Relaxed structures from a DFT study of AlI3 adsorbed on Al/Rh-terminated RhAl(110)

They can include metastable forms and reference structures, such as a clean host or a free molecule. Learned potentials proposed many of the starting structures, and made any amorphous part.

A slab (Al33I3Rh32), relaxed in rev-vdW-DF2 with the first 32 atoms held:
68
Lattice="10.3569 0 0 -3.4523 9.7646 0 0 0 22.5" pbc="T T F"
Rh 0.863 1.221 6
Al 3.452 1.221 6
Rh 6.042 1.221 6
Al 8.631 1.221 6
Al 0 3.662 6
Rh 2.589 3.662 6
Al 5.178 3.662 6
Rh 7.768 3.662 6
Rh -0.863 6.103 6
Al 1.726 6.103 6
Rh 4.315 6.103 6
Al 6.905 6.103 6
Al -1.726 8.544 6
Rh 0.863 8.544 6
Al 3.452 8.544 6
Rh 6.042 8.544 6
Al 0 0 8.114
Rh 2.589 0 8.114
Al 5.178 0 8.114
Rh 7.768 0 8.114
Rh -0.863 2.441 8.114
Al 1.726 2.441 8.114
Rh 4.315 2.441 8.114
Al 6.905 2.441 8.114
Al -1.726 4.882 8.114
Rh 0.863 4.882 8.114
Al 3.452 4.882 8.114
Rh 6.042 4.882 8.114
Rh -2.589 7.324 8.114
Al 0 7.324 8.114
Rh 2.589 7.324 8.114
Al 5.179 7.324 8.114
Rh 0.861 1.225 10.182
Al 3.442 1.221 10.25
Rh 6.049 1.219 10.189
Al 0.002 3.665 10.242
Rh 2.589 3.662 10.178
Rh 7.752 3.669 10.202
Rh -0.877 6.12 10.194
Rh 4.321 6.095 10.207
Rh 0.871 8.535 10.195
Al 3.45 8.545 10.245
Rh 6.05 8.544 10.193
Al -1.713 8.562 10.235
Al 8.634 1.221 10.259
Al 5.173 3.655 10.25
Al 1.718 6.105 10.266
Al 6.903 6.083 10.253
Rh 4.299 2.445 12.25
Rh -0.856 2.451 12.252
Rh 0.86 4.871 12.257
Rh 6.014 4.864 12.338
Al 5.217 7.318 12.319
Rh 7.758 7.314 12.308
Rh 2.582 7.378 12.309
Rh -0.886 9.758 12.259
Rh 4.253 9.762 12.298
Al 5.105 0.037 12.392
Al 10.344 0.007 12.409
Al 6.922 2.428 12.399
Al -1.691 4.88 12.408
Al 3.408 4.888 12.375
Al 1.72 2.435 12.456
Al -0.011 7.311 12.466
Al 7.3 6.971 14.588
I 3.864 8.307 14.65
I 6.025 4.663 15.133
I -2.51 8.05 16.785

A slab (Al33I3Rh32), relaxed in rev-vdW-DF2 with the first 32 atoms held:
68
Lattice="10.3569 0 0 -3.4523 9.7646 0 0 0 22.5" pbc="T T F"
Rh 0.863 1.221 6
Al 3.452 1.221 6
Rh 6.042 1.221 6
Al 8.631 1.221 6
Al 0 3.662 6
Rh 2.589 3.662 6
Al 5.178 3.662 6
Rh 7.768 3.662 6
Rh -0.863 6.103 6
Al 1.726 6.103 6
Rh 4.315 6.103 6
Al 6.905 6.103 6
Al -1.726 8.544 6
Rh 0.863 8.544 6
Al 3.452 8.544 6
Rh 6.042 8.544 6
Al 0 0 8.114
Rh 2.589 0 8.114
Al 5.178 0 8.114
Rh 7.768 0 8.114
Rh -0.863 2.441 8.114
Al 1.726 2.441 8.114
Rh 4.315 2.441 8.114
Al 6.905 2.441 8.114
Al -1.726 4.882 8.114
Rh 0.863 4.882 8.114
Al 3.452 4.882 8.114
Rh 6.042 4.882 8.114
Rh -2.589 7.324 8.114
Al 0 7.324 8.114
Rh 2.589 7.324 8.114
Al 5.179 7.324 8.114
Rh 0.876 1.212 10.184
Rh 6.018 1.232 10.212
Al 8.638 1.234 10.243
Rh 2.6 3.637 10.199
Al 5.162 3.631 10.227
Al -0.011 3.65 10.243
Rh 7.753 3.672 10.169
Rh -0.882 6.121 10.212
Rh 4.3 6.114 10.162
Al 6.928 6.129 10.227
Rh 0.882 8.531 10.209
Rh 6.068 8.542 10.199
Al 3.451 1.215 10.284
Al 1.719 6.103 10.253
Al -1.721 8.547 10.284
Al 3.45 8.551 10.253
Rh 7.779 0.025 12.235
Rh 0.844 4.863 12.235
Rh 6.028 4.892 12.195
Rh -0.856 2.437 12.259
Al 3.428 4.895 12.287
Rh 2.563 7.342 12.343
Al 5.158 7.342 12.287
Rh -0.86 9.762 12.283
Al -0.001 0.029 12.447
Al 5.185 0.022 12.404
Al 1.699 2.433 12.447
Rh 4.334 2.474 12.391
Al 6.959 2.468 12.437
Al 8.623 4.822 12.437
Al -0.018 7.31 12.404
Rh 7.743 7.296 12.391
Al 5.538 5.24 14.475
I 3.279 6.838 14.994
I 4.603 2.823 15.261
I 7.505 6.926 15.261

A slab (Al33I3Rh32), relaxed in rev-vdW-DF2 with the first 32 atoms held:
68
Lattice="10.3569 0 0 -3.4523 9.7646 0 0 0 22.5" pbc="T T F"
Rh 0.863 1.221 6
Al 3.452 1.221 6
Rh 6.042 1.221 6
Al 8.631 1.221 6
Al 0 3.662 6
Rh 2.589 3.662 6
Al 5.178 3.662 6
Rh 7.768 3.662 6
Rh -0.863 6.103 6
Al 1.726 6.103 6
Rh 4.315 6.103 6
Al 6.905 6.103 6
Al -1.726 8.544 6
Rh 0.863 8.544 6
Al 3.452 8.544 6
Rh 6.042 8.544 6
Al 0 0 8.114
Rh 2.589 0 8.114
Al 5.178 0 8.114
Rh 7.768 0 8.114
Rh -0.863 2.441 8.114
Al 1.726 2.441 8.114
Rh 4.315 2.441 8.114
Al 6.905 2.441 8.114
Al -1.726 4.882 8.114
Rh 0.863 4.882 8.114
Al 3.452 4.882 8.114
Rh 6.042 4.882 8.114
Rh -2.589 7.324 8.114
Al 0 7.324 8.114
Rh 2.589 7.324 8.114
Al 5.179 7.324 8.114
Rh 0.868 1.22 10.182
Al 3.455 1.223 10.242
Rh 6.062 1.213 10.194
Al 8.644 1.238 10.235
Al 0.004 3.653 10.249
Rh 2.589 3.661 10.178
Rh 7.757 3.667 10.195
Rh -0.867 6.109 10.189
Al 1.721 6.096 10.25
Rh 4.306 6.104 10.206
Al 6.906 6.101 10.246
Rh 0.875 8.532 10.202
Rh 6.039 8.552 10.194
Al 5.183 3.655 10.267
Al -1.727 8.548 10.259
Al 3.435 8.536 10.253
Rh 0.872 4.869 12.25
Rh 2.596 0.011 12.252
Rh 4.306 2.434 12.257
Rh 9.495 2.418 12.258
Rh 6.095 4.894 12.31
Rh 2.58 7.291 12.336
Rh 7.786 7.263 12.298
Al 5.16 7.357 12.318
Rh 4.31 9.752 12.31
Al 5.165 0.032 12.408
Al -1.667 4.825 12.392
Al 3.473 4.842 12.374
Al -0.019 7.336 12.399
Al -3.441 9.755 12.409
Al 1.722 2.434 12.456
Al 6.897 2.426 12.466
Al 4.136 9.192 14.587
I 6.544 6.415 14.65
I 2.377 7.225 15.13
I 8.425 0.29 16.789

A slab (Al33I3Rh32), relaxed in rev-vdW-DF2 with the first 32 atoms held:
68
Lattice="10.3569 0 0 -3.4523 9.7646 0 0 0 22.5" pbc="T T F"
Rh 0.863 1.221 6
Al 3.452 1.221 6
Rh 6.042 1.221 6
Al 8.631 1.221 6
Al 0 3.662 6
Rh 2.589 3.662 6
Al 5.178 3.662 6
Rh 7.768 3.662 6
Rh -0.863 6.103 6
Al 1.726 6.103 6
Rh 4.315 6.103 6
Al 6.905 6.103 6
Al -1.726 8.544 6
Rh 0.863 8.544 6
Al 3.452 8.544 6
Rh 6.042 8.544 6
Al 0 0 8.114
Rh 2.589 0 8.114
Al 5.178 0 8.114
Rh 7.768 0 8.114
Rh -0.863 2.441 8.114
Al 1.726 2.441 8.114
Rh 4.315 2.441 8.114
Al 6.905 2.441 8.114
Al -1.726 4.882 8.114
Rh 0.863 4.882 8.114
Al 3.452 4.882 8.114
Rh 6.042 4.882 8.114
Rh -2.589 7.324 8.114
Al 0 7.324 8.114
Rh 2.589 7.324 8.114
Al 5.179 7.324 8.114
Rh 0.84 1.239 10.186
Al 3.451 1.221 10.231
Rh 6.057 1.208 10.193
Al 8.616 1.21 10.243
Rh 2.565 3.688 10.22
Al 5.184 3.659 10.231
Rh 7.784 3.654 10.182
Rh -0.834 6.088 10.204
Rh 4.292 6.112 10.193
Al 6.898 6.106 10.226
Rh 0.871 8.536 10.182
Al -1.735 8.551 10.229
Rh 6.021 8.555 10.216
Al 0.011 3.683 10.266
Al 1.723 6.101 10.25
Al 3.445 8.542 10.269
Rh 2.575 0.007 12.23
Rh 4.317 2.439 12.233
Rh 6.022 4.897 12.223
Rh 7.748 7.339 12.224
Rh 7.699 0.057 12.307
Rh -0.856 2.472 12.277
Rh 2.506 7.307 12.278
Al 5.132 0.018 12.438
Al 1.768 2.402 12.393
Al 3.512 4.842 12.441
Rh 0.815 4.88 12.446
Al 8.551 4.921 12.378
Al 5.169 7.309 12.432
Al -0.073 7.375 12.397
Al 0.017 0.016 12.455
Al 6.88 2.487 12.451
Al -0.181 3.488 14.301
I 2.125 6.064 14.726
I 5.199 9.099 14.796
I -0.298 3.38 16.783
